Relaxed structures: R-3m Bi(01-15) on I4/mmm Pa(101)

2 cells of Bi(01-15) on 7 of Pa(101), with [1-321] along [31-3]; the film is strained by +3.0% and −3.4% in the plane and +0.9% along its normal. The learned potential PET-MAD placed the film on the substrate, for up to three pairs of terminations. DFT then relaxed up to 6 Å on each side of the interface, with the rest of the substrate held and the rest of the film rigid, and the same atoms of each slab alone.

The interface (Bi24Pa35), relaxed in r2SCAN+rVV10:
59
Lattice="4.7754 6.1801 0 -8.7776 3.0901 0 0 0 35.84" pbc="T T F"
Pa -3.65 2.154 6.62
Pa -0.46 2.154 6.62
Pa -6.048 5.244 6.62
Pa -2.858 5.244 6.62
Pa 0.332 5.244 6.62
Pa 3.522 5.244 6.62
Pa -2.065 8.334 6.62
Pa -7.941 3.753 9.036
Pa -4.751 3.753 9.036
Pa -1.561 3.753 9.036
Pa 1.629 3.753 9.036
Pa -3.958 6.843 9.036
Pa -0.768 6.843 9.036
Pa 2.422 6.843 9.036
Pa -6.4 2.46 11.537
Pa -3.21 2.46 11.537
Pa -0.019 2.46 11.537
Pa -5.607 5.55 11.537
Pa -2.417 5.55 11.537
Pa 0.773 5.55 11.537
Pa 3.963 5.55 11.537
Pa -0.811 4.26 13.847
Pa -1.558 1.2 13.953
Pa -3.988 4.122 14.012
Pa 2.443 4.37 13.954
Pa -3.3 7.392 13.998
Pa -7.17 4.444 14.16
Pa 0.257 7.178 14.158
Pa -2.108 6.055 16.143
Pa -6.143 2.838 16.19
Pa -2.166 2.837 16.29
Pa 0.655 4.067 16.418
Pa 3.47 5.76 16.595
Pa -4.874 5.561 16.745
Pa 0.62 1.496 17.523
Bi 0.643 7.021 17.721
Bi -3.193 7.709 18.637
Bi -1.954 4.545 18.969
Bi 2.143 3.809 19.188
Bi -5.085 3.727 20.104
Bi -0.822 1.871 20.449
Bi 1.042 7.178 20.898
Bi -2.983 8.849 21.422
Bi 2.778 4.409 22.364
Bi -1.625 5.893 22.351
Bi -4.479 4.863 22.938
Bi -0.047 3.365 23.09
Bi -2.986 2.041 24.493
Bi -7.374 3.586 24.493
Bi 3.367 5.69 25.265
Bi -1.022 7.235 25.265
Bi 0.311 4.224 26.447
Bi -4.078 5.769 26.447
Bi -2.488 3.275 27.218
Bi -6.877 4.82 27.218
Bi 3.602 6.373 28.325
Bi -0.787 7.918 28.325
Bi 0.812 5.442 29.167
Bi -3.577 6.987 29.167

The slab of I4/mmm Pa(101) alone (Pa35), relaxed in r2SCAN+rVV10:
35
Lattice="4.7754 6.1801 0 -8.7776 3.0901 0 0 0 24" pbc="T T F"
Pa -3.65 2.154 6.748
Pa -0.46 2.154 6.748
Pa -6.048 5.244 6.748
Pa -2.858 5.244 6.748
Pa 0.332 5.244 6.748
Pa 3.522 5.244 6.748
Pa -2.065 8.334 6.748
Pa -7.941 3.753 9.164
Pa -4.751 3.753 9.164
Pa -1.561 3.753 9.164
Pa 1.629 3.753 9.164
Pa -3.958 6.843 9.164
Pa -0.768 6.843 9.164
Pa 2.422 6.843 9.164
Pa -6.4 2.46 11.666
Pa -3.21 2.46 11.666
Pa -0.019 2.46 11.666
Pa -5.607 5.55 11.666
Pa -2.417 5.55 11.666
Pa 0.773 5.55 11.666
Pa 3.963 5.55 11.666
Pa -1.553 1.253 14.108
Pa 2.416 4.348 14.086
Pa -7.151 4.355 14.076
Pa -3.941 4.363 14.128
Pa -0.766 4.379 14.087
Pa -3.134 7.432 14.085
Pa 0.048 7.481 14.099
Pa 0.677 3.035 16.432
Pa -5.707 3.108 16.437
Pa 1.513 6.061 16.445
Pa -4.86 6.208 16.425
Pa -4.032 9.171 16.419
Pa -2.317 3.001 16.462
Pa -1.564 6.241 16.476

The strained slab of R-3m Bi(01-15) alone (Bi24), relaxed in r2SCAN+rVV10:
24
Lattice="4.7754 6.1801 0 -8.7776 3.0901 0 0 0 24" pbc="T T F"
Bi 0.299 6.244 6.583
Bi -4.09 7.789 6.583
Bi 1.901 3.738 7.403
Bi -2.488 5.283 7.403
Bi -1.188 2.172 8.51
Bi -5.577 3.717 8.51
Bi 0.81 7.421 9.316
Bi -3.579 8.967 9.315
Bi 2.152 4.415 10.431
Bi -2.237 5.96 10.431
Bi -0.648 3.418 11.212
Bi -5.037 4.963 11.212
Bi -3.608 2.127 12.738
Bi -7.997 3.672 12.738
Bi 2.744 5.776 13.51
Bi -1.644 7.32 13.51
Bi -0.311 4.31 14.692
Bi -4.7 5.855 14.692
Bi 1.278 1.815 15.463
Bi -3.111 3.36 15.463
Bi 2.979 6.458 16.57
Bi -1.409 8.004 16.57
Bi 0.189 5.527 17.413
Bi -4.199 7.072 17.413
